Relaxed surfaces of Sr3B2N4 (Pm-3m)

Miller indices refer to the conventional cell with roughly a = 7.6 Å. A slab's termination, or an adsorbate's site, needn't be the most stable one. Unless it was free, the lattice is the bulk crystal's, which may come from another functional.

A (100) slab (12 B, 24 N and 18 Sr atoms), relaxed in r2SCAN+rVV10 with the first 23 atoms held:
54
Lattice="7.6072 0 0 0 7.6072 0 0 0 30.6144" pbc="T T F"
N 3.804 3.804 11.97
Sr 0 0 13.308
N 2.468 0 13.308
B 3.804 0 13.308
N 5.139 0 13.308
N 0 2.468 13.308
B 0 3.804 13.308
B 3.804 3.804 13.308
N 0 5.139 13.308
N 3.804 3.804 14.646
Sr 1.999 1.999 15.307
Sr 5.608 1.999 15.307
Sr 1.999 5.608 15.307
Sr 5.608 5.608 15.307
N 0 0 15.776
B 0 0 17.112
B 3.804 0 17.112
N 3.804 1.338 17.112
B 0 3.804 17.112
N 1.338 3.804 17.112
N 6.269 3.804 17.112
N 3.804 6.269 17.112
N 0 0 18.447
Sr 5.829 1.779 8.031
Sr 1.779 5.829 8.031
N 0 0 8.09
B 0 0 9.43
B 3.804 0 9.552
N 4.072 1.304 9.59
N 6.303 3.536 9.59
B 0 3.804 9.552
N 1.304 4.072 9.59
N 3.536 6.303 9.59
N 0 0 10.774
Sr 2.034 2.034 10.942
Sr 5.573 5.573 10.942
Sr 5.624 1.983 11.484
Sr 1.983 5.624 11.484
Sr 1.989 1.989 18.807
Sr 5.619 5.619 18.807
Sr 5.576 2.031 18.923
Sr 2.031 5.576 18.923
N 3.804 3.804 19.63
N 2.493 0.268 20.845
N 0.268 2.493 20.845
N 7.34 5.114 20.845
N 5.114 7.34 20.845
Sr 0 0 20.871
B 3.804 0 20.864
B 0 3.804 20.864
B 3.804 3.804 20.965
N 3.804 3.804 22.307
Sr 2.141 2.141 22.458
Sr 5.466 5.466 22.458

A (211) slab (24 B, 48 N and 36 Sr atoms), relaxed in r2SCAN+rVV10 with the first 34 atoms held:
108
Lattice="10.7582 0 0 0 13.1761 0 0 0 28.9152" pbc="T T F"
Sr 5.379 5.546 12.746
B 5.379 2.196 12.905
Sr 0 5.322 12.905
Sr 0 8.784 12.905
B 5.379 8.784 12.905
Sr 0 12.247 12.905
Sr 5.379 12.022 13.064
N 1.743 0.773 13.911
N 9.015 0.773 13.911
N 1.745 7.359 13.913
N 9.013 7.359 13.913
N 5.379 2.967 13.995
N 5.379 9.557 13.998
Sr 2.552 3.238 14.378
Sr 8.206 3.238 14.378
B 2.69 0 14.458
B 8.069 0 14.458
B 2.69 6.588 14.458
B 8.069 6.588 14.458
Sr 2.827 9.938 14.537
Sr 7.931 9.938 14.537
N 0 3.619 14.918
N 0 10.209 14.92
N 3.634 5.817 15.003
N 7.124 5.817 15.003
N 3.636 12.403 15.004
N 7.122 12.403 15.004
Sr 0 1.154 15.852
Sr 5.379 0.93 16.01
B 0 4.392 16.01
Sr 5.379 4.392 16.01
Sr 5.379 7.855 16.01
B 0 10.98 16.01
Sr 0 7.63 16.169
Sr 8.885 0.158 7.505
N 7.125 11.574 7.945
N 9.489 2.633 8.234
B 7.332 10.279 8.223
N 0.145 12.143 8.49
B 8.237 2.438 8.609
Sr 2.116 10.723 8.586
N 7.545 9.11 8.874
N 7.076 1.849 8.987
N 1.108 8.671 9.396
Sr 9.689 10.169 9.535
Sr 5.723 13.113 9.529
B 0.163 12.894 9.616
Sr 10.647 3.996 9.879
Sr 5.518 3.576 9.956
B 0.42 7.663 9.953
Sr 5.682 9.941 10.242
N 3.691 11.623 10.387
N 10.576 6.75 10.739
N 0.096 0.384 10.768
N 3.701 5.209 10.892
Sr 7.968 7.419 10.867
N 7.059 5.137 10.963
N 7.073 11.938 11.227
B 2.724 4.402 11.313
Sr 2.826 7.57 11.319
B 2.862 11.048 11.309
Sr 8.453 1.233 11.351
B 8.064 4.394 11.423
Sr 2.412 1.16 11.518
B 8.029 11.123 11.653
N 5.23 1.493 11.752
N 1.741 3.603 11.77
N 5.372 8.024 11.792
N 9.077 3.664 11.893
N 8.988 10.271 12.029
N 2.035 10.452 12.16
N 7.414 2.724 16.755
N 3.608 2.905 16.886
N 3.698 9.512 17.022
N 10.751 5.152 17.124
N 7.12 9.573 17.146
N 10.609 11.683 17.163
B 2.65 2.053 17.262
Sr 7.791 12.016 17.397
B 2.685 8.782 17.492
B 8.241 2.128 17.606
Sr 8.206 5.606 17.596
B 8.103 8.774 17.602
Sr 3.073 11.943 17.564
N 1.694 1.238 17.688
Sr 2.589 5.757 18.048
N 1.68 8.039 17.952
N 9.08 7.967 18.023
N 5.475 12.792 18.148
N 5.197 6.426 18.176
N 9.07 1.553 18.528
Sr 0.303 3.235 18.674
B 5.799 5.514 18.963
Sr 5.268 9.18 19.037
Sr 0.139 9.6 18.959
B 5.543 0.282 19.299
Sr 0.344 0.063 19.386
Sr 4.31 3.007 19.38
N 6.487 4.505 19.519
N 1.697 11.327 19.928
N 2.166 4.066 20.042
Sr 7.495 2.453 20.329
B 2.858 10.738 20.306
N 5.524 1.033 20.425
B 1.953 2.897 20.692
N 4.11 10.544 20.681
N 1.746 1.602 20.97
Sr 3.506 13.018 21.411

A (100) slab (12 B, 24 N and 18 Sr atoms), relaxed in r2SCAN+rVV10 with the first 27 atoms held:
54
Lattice="7.6072 0 0 0 7.6072 0 0 0 31.9527" pbc="T T F"
N 0 0 12.839
Sr 1.999 1.999 13.308
Sr 5.608 1.999 13.308
Sr 1.999 5.608 13.308
Sr 5.608 5.608 13.308
N 3.804 3.804 13.969
Sr 0 0 15.307
N 2.468 0 15.307
B 3.804 0 15.307
N 5.139 0 15.307
N 0 2.468 15.307
B 0 3.804 15.307
B 3.804 3.804 15.307
N 0 5.139 15.307
N 3.804 3.804 16.646
Sr 1.999 1.999 17.306
Sr 5.608 1.999 17.306
Sr 1.999 5.608 17.306
Sr 5.608 5.608 17.306
N 0 0 17.776
B 0 0 19.111
B 3.804 0 19.111
N 3.804 1.338 19.111
B 0 3.804 19.111
N 1.338 3.804 19.111
N 6.269 3.804 19.111
N 3.804 6.269 19.111
Sr 0 0 7.33
B 3.804 0 8.054
N 5.143 0.01 8.132
N 0.01 2.464 8.132
B 0 3.804 8.054
N 7.597 5.143 8.132
N 2.464 7.597 8.132
Sr 1.843 1.83 9.701
Sr 5.777 1.843 9.701
Sr 1.83 5.765 9.701
Sr 5.765 5.777 9.701
N 0 0 10.172
B 0 0 11.504
B 3.804 0 11.551
N 3.807 1.341 11.568
B 0 3.804 11.551
N 1.341 3.8 11.568
N 6.266 3.807 11.568
N 3.8 6.266 11.568
N 0 0.034 20.471
Sr 2.034 2.003 20.82
Sr 5.578 1.998 20.818
Sr 1.981 5.746 20.812
Sr 5.62 5.74 20.814
N 3.809 3.22 21.917
B 3.801 4.489 22.37
N 3.798 5.824 22.405

A (210) slab (18 B, 36 N and 27 Sr atoms), relaxed in r2SCAN+rVV10 with the first 39 atoms held:
81
Lattice="7.6072 0 0 0 17.0102 0 0 0 28.5042" pbc="T T F"
Sr 1.999 4.296 11.822
Sr 5.608 4.296 11.822
Sr 1.999 12.888 11.996
Sr 5.608 12.888 11.996
N 0 7.998 12.206
N 0 2.298 12.296
B 0 6.804 12.803
B 3.804 6.804 12.803
B 0 15.309 12.803
N 1.338 15.309 12.803
N 6.269 15.309 12.803
N 0 11.31 13.31
N 0 5.61 13.4
Sr 1.999 0.72 13.61
Sr 5.608 0.72 13.61
Sr 1.999 9.312 13.784
Sr 5.608 9.312 13.784
N 3.804 13.104 13.906
N 3.804 7.403 14
Sr 0 3.402 14.504
N 2.468 3.402 14.504
B 3.804 3.402 14.504
N 5.139 3.402 14.504
B 0 11.907 14.504
B 3.804 11.907 14.504
N 3.804 16.412 15.008
N 3.804 10.71 15.103
Sr 1.999 14.502 15.224
Sr 5.608 14.502 15.224
Sr 1.999 6.084 15.398
Sr 5.608 6.084 15.398
N 0 1.194 15.608
N 0 12.504 15.698
B 0 0 16.205
B 3.804 0 16.205
B 0 8.505 16.205
N 1.338 8.505 16.205
N 6.269 8.505 16.205
N 0 4.506 16.712
Sr 0 16.847 7.506
N 2.454 0.504 7.949
B 3.804 0.462 7.88
N 5.153 0.504 7.949
Sr 1.957 2.871 8.682
Sr 5.651 2.871 8.682
N 0 15.188 9.194
B 0 5.248 9.48
N 1.34 5.231 9.531
N 6.267 5.231 9.531
N 0 1.486 9.726
B 0 13.963 9.744
Sr 1.858 16.47 10.329
Sr 5.75 16.47 10.329
N 3.804 2.997 10.39
N 0 12.804 10.405
Sr 1.96 7.485 10.502
Sr 5.647 7.485 10.502
B 3.804 1.802 11.012
B 0 1.901 11.018
Sr 0 10.431 10.98
B 3.804 10.031 11.141
N 2.461 9.997 11.182
N 5.146 9.997 11.182
N 3.804 0.623 11.628
N 3.804 6.231 11.582
N 0 15.683 16.336
Sr 1.972 10.994 16.876
Sr 5.635 10.994 16.876
Sr 1.995 2.458 17.22
Sr 5.612 2.458 17.22
N 3.804 6.373 17.217
N 3.804 0.795 17.259
B 3.804 5.092 17.677
B 0 5.389 17.745
N 3.804 3.835 18.043
N 3.804 11.935 18.164
Sr 2.086 7.613 18.545
Sr 5.521 7.613 18.545
N 0 6.354 18.656
B 3.804 10.754 18.799
N 3.804 9.424 18.978

A (110) slab (12 B, 24 N and 18 Sr atoms), relaxed in r2SCAN+rVV10 with the first 23 atoms held:
54
Lattice="7.6072 0 0 0 10.7582 0 0 0 24.415" pbc="T T F"
Sr 0 0 11.336
N 2.468 0 11.336
B 3.804 0 11.336
N 5.139 0 11.336
Sr 1.999 2.827 11.336
Sr 5.608 2.827 11.336
B 0 5.379 11.336
N 1.338 5.379 11.336
N 6.269 5.379 11.336
Sr 1.999 7.931 11.336
Sr 5.608 7.931 11.336
N 0 1.745 13.081
N 3.804 3.636 13.079
N 3.804 7.122 13.079
N 0 9.013 13.081
Sr 1.999 5.379 13.888
Sr 5.608 5.379 13.888
B 0 2.69 14.025
B 3.804 2.69 14.025
B 0 8.069 14.025
B 3.804 8.069 14.025
Sr 1.999 0 14.163
Sr 5.608 0 14.163
N 3.804 1.539 8.073
N 3.804 9.219 8.073
N 0 3.89 8.19
N 0 6.869 8.19
Sr 1.968 0 8.5
Sr 5.64 0 8.5
Sr 1.916 5.379 8.72
Sr 5.691 5.379 8.72
B 3.804 2.624 8.827
B 3.804 8.134 8.827
B 0 2.757 8.854
B 0 8.001 8.854
N 0 1.66 9.633
N 0 9.098 9.633
N 3.804 3.666 9.683
N 3.804 7.093 9.683
N 3.804 1.774 15.025
N 3.804 8.984 15.025
N 0 3.549 15.091
N 0 7.209 15.091
Sr 1.956 2.493 16.539
Sr 5.651 2.493 16.539
Sr 1.956 8.266 16.539
Sr 5.651 8.266 16.539
N 1.341 0 16.594
N 6.266 0 16.594
N 2.458 5.379 16.556
B 3.804 5.379 16.598
N 5.149 5.379 16.556
B 0 0 16.653
Sr 0 5.379 16.849

A (321) slab (36 B, 72 N and 54 Sr atoms), relaxed in r2SCAN+rVV10 with the first 71 atoms held:
162
Lattice="13.1761 0 0 4.392 16.4334 0 0 0 29.6883" pbc="T T F"
N 0.773 2.793 12.425
N 7.359 2.791 12.426
N 10.209 13.736 12.48
N 16.795 13.738 12.482
Sr 5.546 10.007 12.627
Sr 3.238 1.911 12.731
Sr 9.938 1.611 12.835
B 6.588 1.761 12.783
B 13.176 1.761 12.783
B 8.784 9.977 12.783
B 15.372 9.977 12.783
Sr 12.022 9.947 12.939
N 5.817 0.731 13.14
N 12.403 0.728 13.14
N 7.359 6.219 13.086
N 13.949 6.217 13.084
N 3.619 4.315 13.743
N 10.209 4.314 13.745
Sr 3.238 6.923 13.695
B 6.588 7.043 13.799
B 13.176 7.043 13.799
Sr 5.322 15.26 13.799
Sr 8.784 15.26 13.799
Sr 12.247 15.26 13.799
Sr 9.938 7.163 13.903
N 2.967 9.771 13.853
N 9.557 9.771 13.856
N 5.817 7.867 14.513
N 12.403 7.869 14.515
N 7.359 13.355 14.459
N 13.949 13.358 14.458
Sr 1.154 4.138 14.66
B 4.392 4.108 14.816
B 10.98 4.108 14.816
B 6.588 12.325 14.816
B 13.176 12.325 14.816
Sr 16.414 12.475 14.764
Sr 9.938 12.175 14.868
Sr 7.63 4.078 14.972
N 2.967 0.35 15.119
N 9.557 0.348 15.117
N 5.817 11.295 15.173
N 12.403 11.293 15.174
Sr 12.022 1.054 15.728
B 2.196 1.174 15.832
B 8.784 1.174 15.832
Sr 4.392 9.391 15.832
Sr 7.855 9.391 15.832
Sr 14.106 9.391 15.832
N 10.209 14.879 15.778
N 16.795 14.879 15.776
Sr 5.546 1.294 15.936
N 5.165 3.902 15.889
N 11.751 3.902 15.886
N 1.425 1.998 16.546
N 8.011 2 16.548
N 2.967 7.486 16.492
N 9.557 7.489 16.491
Sr 14.33 14.703 16.693
B 2.196 6.456 16.849
B 8.784 6.456 16.849
Sr 12.022 6.606 16.797
B 4.392 14.673 16.849
B 10.98 14.673 16.849
Sr 5.546 6.306 16.901
Sr 7.63 14.643 17.005
N 8.011 5.423 17.207
N 14.601 5.426 17.206
N 2.967 10.914 17.152
N 9.557 10.912 17.15
Sr 12.022 11.618 17.762
Sr 4.119 0.04 7.642
Sr 17.348 16.413 7.674
N 9.824 14.564 8.421
Sr 12.251 13.93 8.734
N 16.659 14.336 8.691
B 9.025 13.568 8.835
B 15.666 13.462 8.917
Sr 5.89 13.525 8.98
N 5.439 1.494 9.075
N 6.316 16.212 9.115
N 14.711 12.568 9.249
N 12.169 1.51 9.34
N 8.225 12.624 9.35
Sr 7.817 2.023 9.706
Sr 13.216 10.626 9.653
B 4.565 2.255 9.752
N 12.336 16.065 9.801
Sr 1.324 2.348 9.937
B 11.201 2.256 9.901
Sr 3.545 10.661 9.924
Sr 9.713 10.725 9.92
B 6.764 15.943 10.374
N 3.685 2.929 10.497
N 5.194 8.759 10.484
N 11.739 8.825 10.514
N 10.266 2.958 10.566
Sr 9.939 15.881 10.73
B 4.348 7.758 10.781
B 10.935 7.787 10.833
N 11.704 12.221 10.819
B 13.187 15.838 10.805
Sr 14.308 7.533 11.003
Sr 7.561 7.815 10.971
N 5.21 12.138 11.03
Sr 16.347 15.812 10.996
N 3.503 6.8 11.183
N 10.122 6.799 11.238
N 14.657 10.131 11.628
N 7.221 15.634 11.593
Sr 4.933 4.734 11.668
Sr 8.816 4.686 11.737
N 8.024 10.167 11.683
B 10.959 12.984 11.661
B 4.41 12.95 11.755
N 13.987 15.604 11.836
Sr 7.639 12.818 11.851
Sr 12.056 4.601 11.968
Sr 14.348 13.064 11.971
B 15.204 11.763 17.626
N 12.465 9.043 17.782
N 5.865 9.181 17.817
B 8.77 11.748 17.843
N 5.274 14.472 17.833
Sr 9.66 3.489 17.935
N 10.308 0.605 17.983
Sr 3.571 3.532 17.95
Sr 5.549 11.903 17.977
N 14.235 12.581 17.971
N 11.564 14.502 18.044
Sr 13.252 3.502 18.154
N 5.307 1.574 18.506
N 8.011 12.643 18.49
Sr 7.896 0.663 18.695
Sr 10.034 8.607 18.667
B 6.783 8.714 18.705
B 4.544 0.525 18.84
B 11.32 0.951 18.775
B 13.31 8.69 18.782
N 10.476 5.965 18.968
Sr 3.278 8.853 18.98
Sr 1.361 0.324 19.055
N 8.179 15.888 19.101
N 5.417 4.967 19.187
N 12.379 1.441 19.431
N 7.738 8.205 19.466
B 11.449 5.431 19.716
Sr 7.906 5.764 19.714
N 14.18 8.304 19.698
Sr 9.605 14.083 19.671
N 1.886 3.01 19.812
B 4.62 5.898 19.755
N 8.213 2.968 20.006
N 3.789 6.825 20.194
N 12.471 4.801 20.299
Sr 14.661 5.985 20.284
Sr 5.75 2.953 20.629
B 2.729 2.792 20.84
B 9.115 2.777 21.003
Sr 12.382 2.721 21.505
N 3.643 2.585 21.78
N 10.033 2.588 21.935

A (110) slab (24 B, 48 N and 36 Sr atoms), relaxed in r2SCAN+rVV10:
108
Lattice="7.6072 0 0 0 21.5164 0 0 0 26.1582" pbc="T T F"
Sr 1.872 7.644 7.574
Sr 5.736 7.644 7.574
B 3.804 0.379 7.743
Sr 0 21.22 7.734
N 2.457 0.449 7.806
N 5.15 0.449 7.806
B 0 5.31 7.763
N 1.337 5.328 7.803
N 6.27 5.328 7.803
Sr 2.003 2.859 7.972
Sr 5.604 2.859 7.972
N 0 8.514 8.911
N 3.804 7.34 9.014
N 0 1.972 9.206
N 3.804 3.813 9.524
N 3.804 17.66 9.758
N 0 20.15 9.828
N 3.804 14.534 9.886
B 0 7.917 10.117
N 0 12.026 10.077
B 0 2.816 10.245
B 3.804 8.06 10.158
Sr 1.985 5.468 10.343
Sr 5.622 5.468 10.343
Sr 1.996 16.111 10.33
Sr 5.612 16.111 10.33
B 3.804 2.838 10.456
B 3.804 13.394 10.54
B 3.804 18.751 10.498
B 0 19.004 10.515
Sr 2.069 21.451 10.517
Sr 5.538 21.451 10.517
Sr 1.965 10.748 10.624
Sr 5.642 10.748 10.624
B 0 13.237 10.624
N 0 3.719 11.242
N 0 7.245 11.282
N 3.804 8.72 11.305
N 3.804 12.277 11.317
N 0 14.401 11.307
N 0 17.915 11.295
N 3.804 19.812 11.341
N 3.804 1.876 11.367
B 0 0.059 13.079
N 1.34 0.072 13.079
N 6.267 0.072 13.079
Sr 1.991 2.495 13.079
Sr 5.616 2.495 13.079
Sr 0 5.401 13.079
N 2.467 5.425 13.079
B 3.804 5.415 13.079
N 5.14 5.425 13.079
Sr 1.993 8.189 13.079
Sr 5.614 8.189 13.079
N 1.338 10.628 13.079
N 6.269 10.628 13.079
B 0 10.652 13.079
Sr 2.003 13.337 13.079
Sr 5.604 13.337 13.079
N 2.466 16.127 13.079
B 3.804 16.131 13.079
N 5.141 16.127 13.079
Sr 0 16.16 13.079
Sr 2.002 18.959 13.079
Sr 5.605 18.959 13.079
N 3.804 1.876 14.791
N 3.804 12.277 14.842
N 3.804 19.812 14.817
N 0 3.719 14.916
N 0 7.245 14.876
N 3.804 8.72 14.853
N 0 14.401 14.851
N 0 17.915 14.864
Sr 1.965 10.748 15.534
Sr 5.642 10.748 15.534
B 0 13.237 15.534
B 3.804 13.394 15.618
B 0 19.004 15.644
Sr 2.069 21.451 15.641
Sr 5.538 21.451 15.641
B 3.804 2.838 15.702
B 3.804 18.751 15.66
Sr 1.985 5.468 15.815
Sr 5.622 5.468 15.815
Sr 1.996 16.111 15.828
Sr 5.612 16.111 15.828
B 0 2.816 15.913
B 0 7.917 16.041
B 3.804 8.06 16
N 0 12.026 16.081
N 3.804 14.534 16.272
N 0 20.15 16.33
N 3.804 17.66 16.4
N 3.804 3.813 16.634
N 0 1.972 16.952
N 3.804 7.34 17.144
N 0 8.514 17.247
Sr 2.003 2.859 18.186
Sr 5.604 2.859 18.186
N 2.457 0.449 18.352
B 3.804 0.379 18.415
N 5.15 0.449 18.352
B 0 5.31 18.395
N 1.337 5.328 18.355
N 6.27 5.328 18.355
Sr 0 21.22 18.424
Sr 1.872 7.644 18.584
Sr 5.736 7.644 18.584
